Relaxed structures: LiRuBi2O6

One point defect at a time was put into LiRuBi2O6: Li vacancy; Bi-on-Li antisite; O vacancy (4-fold site). The perfect cell has 40 atoms. Its lattice was held, and the atoms relaxed.

LiRuBi2O6 (P21/c), spin-polarized, not the ground state, relaxed in r2SCAN:
{"group": "P2_1/c", "cell": {"a": 5.414, "b": 5.864, "c": 9.38, "beta": 124.66}, "sites": [["Bi", "4e", 0.2334, 0.0642, 0.7409], ["Li", "2a", 0, 0, 0], ["O", "4e", 0.1538, 0.17, 0.4624], ["O", "4e", 0.268, 0.7187, 0.4403], ["O", "4e", 0.3647, 0.0417, 0.2578], ["Ru", "2d", 0.5, 0, 0.5]]}

LiRuBi2O6 (P21/c), spin-polarized, not the ground state, relaxed in r2SCAN+D3(BJ)-ATM:
{"group": "P2_1/c", "cell": {"a": 5.396, "b": 5.838, "c": 9.354, "beta": 124.72}, "sites": [["Bi", "4e", 0.2346, 0.0645, 0.7424], ["Li", "2a", 0, 0, 0], ["O", "4e", 0.1533, 0.1716, 0.4614], ["O", "4e", 0.2692, 0.7168, 0.4423], ["O", "4e", 0.3627, 0.0397, 0.2569], ["Ru", "2d", 0.5, 0, 0.5]]}

A neutral Li vacancy in LiRuBi2O6 (P21/c), 40-atom cell, spin-polarized, not the ground state, relaxed in r2SCAN:
{"group": "P-1", "cell": {"a": 7.981, "b": 7.981, "c": 9.38, "alpha": 112.69, "beta": 112.69, "gamma": 94.58}, "sites": [["Bi", "2i", 0.0854, 0.153, 0.7475], ["Bi", "2i", 0.1011, 0.686, 0.7792], ["Bi", "2i", 0.4072, 0.3491, 0.2489], ["Bi", "2i", 0.4088, 0.8498, 0.2642], ["Li", "1e", 0.5, 0.5, 0], ["Li", "2i", 0.2454, 0.7383, 0.502], ["O", "2i", 0.0047, 0.8331, 0.5361], ["O", "2i", 0.0599, 0.5906, 0.2428], ["O", "2i", 0.1033, 0.7503, 0.036], ["O", "2i", 0.1666, 0.214, 0.2701], ["O", "2i", 0.2386, 0.514, 0.572], ["O", "2i", 0.2418, 0.0103, 0.9239], ["O", "2i", 0.2439, 0.4409, 0.0377], ["O", "2i", 0.2946, 0.0026, 0.454], ["O", "2i", 0.3356, 0.2943, 0.7474], ["O", "2i", 0.4219, 0.7404, 0.951], ["O", "2i", 0.4663, 0.9132, 0.7596], ["O", "2i", 0.4862, 0.6566, 0.447], ["Ru", "1c", 0, 0.5, 0], ["Ru", "1d", 0.5, 0, 0], ["Ru", "2i", 0.2521, 0.2624, 0.5093]]}

A neutral Li vacancy in LiRuBi2O6 (P21/c), 40-atom cell, spin-polarized, not the ground state, relaxed in PBEsol (doubtful):
{"group": "P-1", "cell": {"a": 7.933, "b": 7.933, "c": 9.337, "alpha": 112.9, "beta": 112.9, "gamma": 94.26}, "sites": [["Bi", "2i", 0.0825, 0.1497, 0.7477], ["Bi", "2i", 0.1003, 0.6814, 0.7734], ["Bi", "2i", 0.4066, 0.8443, 0.2577], ["Bi", "2i", 0.4082, 0.3475, 0.2479], ["Li", "1e", 0.5, 0.5, 0], ["Li", "2i", 0.2457, 0.7417, 0.5024], ["O", "2i", 0.0084, 0.8336, 0.5407], ["O", "2i", 0.0556, 0.5885, 0.2435], ["O", "2i", 0.0998, 0.753, 0.0398], ["O", "2i", 0.1672, 0.213, 0.2694], ["O", "2i", 0.2355, 0.5138, 0.5711], ["O", "2i", 0.2429, 0.0162, 0.9306], ["O", "2i", 0.2481, 0.4503, 0.0427], ["O", "2i", 0.2868, 0.9996, 0.45], ["O", "2i", 0.3359, 0.293, 0.7468], ["O", "2i", 0.419, 0.7388, 0.9525], ["O", "2i", 0.4613, 0.9119, 0.7584], ["O", "2i", 0.485, 0.659, 0.4452], ["Ru", "1c", 0, 0.5, 0], ["Ru", "1d", 0.5, 0, 0], ["Ru", "2i", 0.252, 0.2594, 0.5081]]}

A neutral Li vacancy in LiRuBi2O6 (P21/c), 40-atom cell, spin-polarized, not the ground state, relaxed in r2SCAN+D3(BJ)-ATM:
{"group": "P-1", "cell": {"a": 7.949, "b": 7.949, "c": 9.354, "alpha": 112.74, "beta": 112.74, "gamma": 94.51}, "sites": [["Bi", "2i", 0.0847, 0.152, 0.748], ["Bi", "2i", 0.1001, 0.6846, 0.7774], ["Bi", "2i", 0.4075, 0.8482, 0.2628], ["Bi", "2i", 0.4075, 0.3487, 0.2488], ["Li", "1e", 0.5, 0.5, 0], ["Li", "2i", 0.2457, 0.7407, 0.5026], ["O", "2i", 0.0065, 0.8329, 0.537], ["O", "2i", 0.0605, 0.59, 0.2435], ["O", "2i", 0.1012, 0.7518, 0.0361], ["O", "2i", 0.1662, 0.2119, 0.2692], ["O", "2i", 0.2379, 0.5145, 0.5713], ["O", "2i", 0.2417, 0.0118, 0.9263], ["O", "2i", 0.246, 0.4439, 0.0388], ["O", "2i", 0.2931, 0.0009, 0.4537], ["O", "2i", 0.3354, 0.2949, 0.7478], ["O", "2i", 0.4217, 0.7393, 0.9505], ["O", "2i", 0.4646, 0.913, 0.759], ["O", "2i", 0.4859, 0.6575, 0.4477], ["Ru", "1c", 0, 0.5, 0], ["Ru", "1d", 0.5, 0, 0], ["Ru", "2i", 0.2519, 0.2616, 0.5092]]}

A neutral Bi-on-Li antisite in LiRuBi2O6 (P21/c), 40-atom cell, spin-polarized, not the ground state, relaxed in r2SCAN:
{"group": "P-1", "cell": {"a": 7.981, "b": 7.981, "c": 9.38, "alpha": 112.69, "beta": 112.69, "gamma": 94.58}, "sites": [["Bi", "1a", 0, 0, 0], ["Bi", "2i", 0.0791, 0.1538, 0.7261], ["Bi", "2i", 0.1032, 0.6452, 0.7358], ["Bi", "2i", 0.4134, 0.8287, 0.2407], ["Bi", "2i", 0.4329, 0.3673, 0.2667], ["Li", "1e", 0.5, 0.5, 0], ["Li", "2i", 0.2607, 0.7525, 0.4993], ["O", "2i", 0.0092, 0.8376, 0.5313], ["O", "2i", 0.0393, 0.5851, 0.2423], ["O", "2i", 0.095, 0.7601, 0.0535], ["O", "2i", 0.1812, 0.2305, 0.2679], ["O", "2i", 0.21, 0.5048, 0.5502], ["O", "2i", 0.2514, 0.0392, 0.9442], ["O", "2i", 0.2581, 0.481, 0.0659], ["O", "2i", 0.2826, 0.9994, 0.4483], ["O", "2i", 0.3384, 0.3067, 0.7495], ["O", "2i", 0.4044, 0.7416, 0.9624], ["O", "2i", 0.4464, 0.9123, 0.7574], ["O", "2i", 0.4836, 0.6587, 0.4659], ["Ru", "1c", 0, 0.5, 0], ["Ru", "1d", 0.5, 0, 0], ["Ru", "2i", 0.2543, 0.2469, 0.4994]]}

A neutral Bi-on-Li antisite in LiRuBi2O6 (P21/c), 40-atom cell, spin-polarized, not the ground state, relaxed in PBEsol:
{"group": "P-1", "cell": {"a": 7.933, "b": 7.933, "c": 9.337, "alpha": 112.9, "beta": 112.9, "gamma": 94.26}, "sites": [["Bi", "1a", 0, 0, 0], ["Bi", "2i", 0.0793, 0.1591, 0.7297], ["Bi", "2i", 0.1067, 0.6475, 0.7385], ["Bi", "2i", 0.414, 0.8362, 0.2525], ["Bi", "2i", 0.4313, 0.366, 0.256], ["Li", "1e", 0.5, 0.5, 0], ["Li", "2i", 0.2616, 0.747, 0.4993], ["O", "2i", 0.0084, 0.8339, 0.5371], ["O", "2i", 0.0457, 0.585, 0.2446], ["O", "2i", 0.0982, 0.7632, 0.0578], ["O", "2i", 0.1815, 0.2291, 0.2689], ["O", "2i", 0.2158, 0.5099, 0.5506], ["O", "2i", 0.2468, 0.036, 0.9377], ["O", "2i", 0.2565, 0.4692, 0.055], ["O", "2i", 0.2832, 0.9954, 0.4483], ["O", "2i", 0.3379, 0.3121, 0.7461], ["O", "2i", 0.4093, 0.7368, 0.9564], ["O", "2i", 0.4523, 0.913, 0.757], ["O", "2i", 0.4833, 0.6626, 0.4567], ["Ru", "1c", 0, 0.5, 0], ["Ru", "1d", 0.5, 0, 0], ["Ru", "2i", 0.2531, 0.2503, 0.4993]]}

A neutral Bi-on-Li antisite in LiRuBi2O6 (P21/c), 40-atom cell, spin-polarized, not the ground state, relaxed in r2SCAN+D3(BJ)-ATM:
{"group": "P-1", "cell": {"a": 7.949, "b": 7.949, "c": 9.354, "alpha": 112.74, "beta": 112.74, "gamma": 94.51}, "sites": [["Bi", "1a", 0, 0, 0], ["Bi", "2i", 0.0791, 0.1541, 0.7266], ["Bi", "2i", 0.1028, 0.6454, 0.7357], ["Bi", "2i", 0.4144, 0.8298, 0.2429], ["Bi", "2i", 0.4331, 0.368, 0.2655], ["Li", "1e", 0.5, 0.5, 0], ["Li", "2i", 0.26, 0.7516, 0.4992], ["O", "2i", 0.0106, 0.837, 0.5318], ["O", "2i", 0.042, 0.5854, 0.2431], ["O", "2i", 0.096, 0.7602, 0.0534], ["O", "2i", 0.1817, 0.231, 0.2675], ["O", "2i", 0.2093, 0.5052, 0.5489], ["O", "2i", 0.2506, 0.0389, 0.9435], ["O", "2i", 0.258, 0.4785, 0.0634], ["O", "2i", 0.2839, 0.999, 0.4492], ["O", "2i", 0.3378, 0.3079, 0.7498], ["O", "2i", 0.4055, 0.7408, 0.9619], ["O", "2i", 0.446, 0.9123, 0.757], ["O", "2i", 0.4824, 0.6594, 0.4651], ["Ru", "1c", 0, 0.5, 0], ["Ru", "1d", 0.5, 0, 0], ["Ru", "2i", 0.2542, 0.2473, 0.4992]]}

A neutral O vacancy (4-fold site) in LiRuBi2O6 (P21/c), 40-atom cell, spin-polarized, not the ground state, relaxed in r2SCAN:
39
Lattice="-5.4135 -5.8641 0.0266 5.4135 -5.8641 -0.0266 5.3724 0 7.6885" pbc="T T T"
Ru 2.71 -2.943 -0.011
O 1.004 -7.766 0.222
Li -0.089 -6.04 0.248
O 1.057 -1.891 0.257
O -3.668 -4.547 0.503
O 1.655 -4.49 0.458
Bi 0.078 -9.172 1.842
O 3.247 -8.515 1.825
Bi 0.045 -3.343 1.753
O 3.301 -2.719 1.839
Bi -2.797 -6.191 1.925
O 4.884 -5.63 1.988
O -0.647 -5.542 2.035
Bi 2.656 -6.263 2.059
O 0.991 -7.462 3.275
O 1.739 -10.692 3.499
O 1.014 -1.645 3.502
O 1.699 -4.838 3.587
Li 2.637 -8.702 3.821
Ru 5.421 -5.933 3.802
Li 2.6 -2.842 3.832
Ru -0.005 -5.876 3.88
O 3.67 -6.884 4.039
O 3.751 -1.032 4.172
O 4.34 -10.172 4.541
O 4.557 -4.354 4.497
Bi 8.067 -5.431 5.435
Bi 2.74 -5.461 5.636
O 0.577 -6.132 5.709
O 2.141 -9.044 5.814
O 2.046 -3.215 5.833
Bi 5.262 -8.524 5.857
Bi 5.323 -2.499 5.879
O 9.07 -7.178 7.129
O 3.68 -7.157 7.244
O 4.359 -9.84 7.381
O 4.353 -3.913 7.451
Li 5.352 -11.697 7.631
Ru 8.077 -8.754 7.652

A neutral O vacancy (4-fold site) in LiRuBi2O6 (P21/c), 40-atom cell, spin-polarized, not the ground state, relaxed in PBEsol:
39
Lattice="-5.3968 -5.8139 0.0186 5.3968 -5.8139 -0.0186 5.367 0 7.6408" pbc="T T T"
Ru 2.709 -2.935 -0.008
O 1.01 -7.67 0.225
Li -0.057 -5.936 0.223
O 1.052 -1.88 0.273
O -3.641 -4.524 0.433
O 1.677 -4.504 0.45
Bi 0.097 -9.09 1.823
O 3.252 -8.451 1.827
Bi 0.057 -3.302 1.781
O 3.3 -2.702 1.849
Bi -2.79 -6.177 1.886
Bi 2.655 -6.205 2.029
O 4.888 -5.601 1.99
O -0.64 -5.518 2.012
O 0.985 -7.398 3.275
O 1.003 -1.647 3.433
O 1.71 -10.596 3.452
O 1.653 -4.778 3.539
Li 2.648 -8.67 3.801
Ru 5.412 -5.872 3.817
Ru -0.01 -5.811 3.85
Li 2.608 -2.839 3.806
O 3.689 -6.825 4.067
O 3.759 -1.03 4.162
O 4.338 -10.079 4.469
O 4.55 -4.311 4.472
Bi 7.988 -5.429 5.449
O 0.588 -6.064 5.683
Bi 2.728 -5.412 5.674
O 2.127 -8.993 5.778
Bi 5.262 -8.416 5.793
O 2.062 -3.148 5.77
Bi 5.317 -2.472 5.844
O 9.045 -7.067 7.108
O 3.656 -7.072 7.197
O 4.361 -9.751 7.336
O 4.348 -3.891 7.38
Li 5.32 -11.589 7.578
Ru 8.069 -8.672 7.603

A neutral O vacancy (4-fold site) in LiRuBi2O6 (P21/c), 40-atom cell, spin-polarized, not the ground state, relaxed in r2SCAN+D3(BJ)-ATM:
39
Lattice="-5.3958 -5.8378 0.0228 5.3958 -5.8378 -0.0228 5.3601 0 7.6654" pbc="T T T"
Ru 2.699 -2.938 -0.007
O 1.005 -7.722 0.231
Li -0.073 -5.991 0.239
O 1.057 -1.877 0.27
O 1.643 -4.486 0.45
O -3.653 -4.537 0.481
O 3.237 -8.487 1.824
Bi 0.047 -3.32 1.763
O 3.288 -2.72 1.84
Bi 0.083 -9.126 1.857
Bi -2.792 -6.162 1.897
O 4.878 -5.619 1.982
O -0.644 -5.524 2.024
Bi 2.649 -6.228 2.054
O 0.995 -7.44 3.275
O 1.737 -10.636 3.475
O 1.012 -1.649 3.498
O 1.698 -4.803 3.568
Li 2.638 -8.677 3.811
Ru 5.412 -5.904 3.8
Li 2.605 -2.842 3.818
Ru -0.006 -5.844 3.867
O 3.666 -6.862 4.042
O 3.745 -1.04 4.18
O 4.317 -10.121 4.523
O 4.543 -4.308 4.452
Bi 8.029 -5.425 5.432
Bi 2.735 -5.438 5.628
O 0.584 -6.09 5.695
O 2.134 -9.005 5.795
Bi 5.243 -8.482 5.831
O 2.05 -3.184 5.81
Bi 5.307 -2.485 5.844
O 9.044 -7.127 7.118
O 3.669 -7.119 7.228
O 4.341 -9.807 7.348
O 4.344 -3.898 7.419
Li 5.332 -11.641 7.607
Ru 8.057 -8.711 7.628
